Relaxed crystal structures

MnCoNiAl (F-43m), relaxed in r2SCAN:
{"group": "F-43m", "cell": {"a": 5.731}, "sites": [["Al", "4a", 0, 0, 0], ["Mn", "4b", 0.5, 0.5, 0.5], ["Ni", "4c", 0.25, 0.25, 0.25], ["Co", "4d", 0.75, 0.75, 0.75]]}

Mn2CoNiSb2 (P-4m2), relaxed in r2SCAN:
{"group": "P-4m2", "cell": {"a": 4.144, "c": 5.867}, "sites": [["Ni", "1a", 0, 0, 0], ["Co", "1c", 0.5, 0.5, 0.5], ["Mn", "2g", 0, 0.5, 0.248], ["Sb", "2g", 0, 0.5, 0.7456]]}

Li4CoNiN2 (P6/mmm), relaxed in r2SCAN:
{"group": "P6/mmm", "cell": {"a": 3.78, "c": 6.963}, "sites": [["Co", "1a", 0, 0, 0], ["Ni", "1b", 0, 0, 0.5], ["N", "2e", 0, 0, 0.2488], ["Li", "4h", "1/3", "2/3", 0.2415]]}

NiCoAl2S4 (I-4), relaxed in r2SCAN:
{"group": "I-4", "cell": {"a": 5.23, "c": 10.413}, "sites": [["Co", "2a", 0, 0, 0], ["Ni", "2c", 0, 0.5, 0.25], ["Al", "2b", 0, 0, 0.5], ["Al", "2d", 0, 0.5, 0.75], ["S", "8g", 0.2484, 0.2536, 0.1272]]}

Ni2CoAlS4 (Cm), relaxed in r2SCAN:
{"group": "Cm", "cell": {"a": 7.279, "b": 7.37, "c": 6.296, "beta": 122.73}, "sites": [["Ni", "4b", 0, 0.2389, 0], ["Co", "2a", 0.4752, 0, 0.4926], ["Al", "2a", 0.9931, 0, 0.5083], ["S", "2a", 0.3635, 0, 0.7678], ["S", "2a", 0.8436, 0, 0.7445], ["S", "4b", 0.3667, 0.2538, 0.2526]]}

NiCo2SiS4 (I-42m), relaxed in r2SCAN:
{"group": "I-42m", "cell": {"a": 5.18, "c": 10.173}, "sites": [["Ni", "2a", 0, 0, 0], ["Si", "2b", 0, 0, 0.5], ["Co", "4d", 0, 0.5, 0.25], ["S", "8i", 0.2573, 0.2573, 0.1194]]}

Mn2Co3NiSi2 (P-4m2), relaxed in r2SCAN:
{"group": "P-4m2", "cell": {"a": 3.977, "c": 5.634}, "sites": [["Ni", "1a", 0, 0, 0], ["Co", "1b", 0.5, 0.5, 0], ["Co", "1c", 0.5, 0.5, 0.5], ["Co", "1d", 0, 0, 0.5], ["Mn", "2g", 0, 0.5, 0.2526], ["Si", "2g", 0, 0.5, 0.7439]]}

Ni2CoSiS4 (C2), relaxed in r2SCAN:
{"group": "C2", "cell": {"a": 11.466, "b": 5.072, "c": 5.1, "beta": 114.98}, "sites": [["Ni", "4c", 0.2495, 0, 0.2225], ["Co", "2a", 0, 0.5139, 0], ["Si", "2b", 0, 0.9924, 0.5], ["S", "4c", 0.117, 0.2386, 0.8593], ["S", "4c", 0.1305, 0.7558, 0.3918]]}

NiCoMn2Se4 (P1), relaxed in r2SCAN:
{"group": "P1", "cell": {"a": 5.514, "b": 5.731, "c": 6.849, "alpha": 67.4, "beta": 66.52, "gamma": 89.74}, "sites": [["Ni", "1a", 0, 0, 0], ["Co", "1a", 0.2846, 0.756, 0.4926], ["Mn", "1a", 0.5258, 0.4968, 0.9994], ["Mn", "1a", 0.7796, 0.2315, 0.5075], ["Se", "1a", 0.1611, 0.1052, 0.2392], ["Se", "1a", 0.3828, 0.8743, 0.7585], ["Se", "1a", 0.6648, 0.6236, 0.2575], ["Se", "1a", 0.935, 0.3863, 0.7404]]}

NiCoMn2Te4 (P1), relaxed in r2SCAN:
{"group": "P1", "cell": {"a": 5.961, "b": 6.167, "c": 7.376, "alpha": 67.35, "beta": 66.43, "gamma": 89.72}, "sites": [["Ni", "1a", 0, 0, 0], ["Co", "1a", 0.2821, 0.7551, 0.4936], ["Mn", "1a", 0.5238, 0.4959, 0.0001], ["Mn", "1a", 0.7763, 0.232, 0.5073], ["Te", "1a", 0.1579, 0.1039, 0.2395], ["Te", "1a", 0.3794, 0.8741, 0.7594], ["Te", "1a", 0.6638, 0.6265, 0.2564], ["Te", "1a", 0.9333, 0.3844, 0.7412]]}

KNiCoS2 (I-4m2), relaxed in r2SCAN:
{"group": "I-4m2", "cell": {"a": 3.731, "c": 13.237}, "sites": [["K", "2a", 0, 0, 0], ["Co", "2c", 0, 0.5, 0.25], ["Ni", "2d", 0, 0.5, 0.75], ["S", "4e", 0, 0, 0.3511]]}

NiCo2S2 (C2), relaxed in r2SCAN:
{"group": "C2", "cell": {"a": 5.785, "b": 5.585, "c": 4.097, "beta": 90.82}, "sites": [["Ni", "2a", 0, 0, 0], ["Co", "4c", 0.1288, 0.3907, 0.2552], ["S", "4c", 0.2404, 0.2675, 0.75]]}

TlNiCoS2 (I-4m2), relaxed in r2SCAN:
{"group": "I-4m2", "cell": {"a": 3.708, "c": 13.438}, "sites": [["Tl", "2a", 0, 0, 0], ["Co", "2c", 0, 0.5, 0.25], ["Ni", "2d", 0, 0.5, 0.75], ["S", "4e", 0, 0, 0.3458]]}

MnCoNiAl (F-43m), relaxed in HSE06:
{"group": "F-43m", "cell": {"a": 5.78}, "sites": [["Al", "4a", 0, 0, 0], ["Mn", "4b", 0.5, 0.5, 0.5], ["Ni", "4c", 0.25, 0.25, 0.25], ["Co", "4d", 0.75, 0.75, 0.75]]}
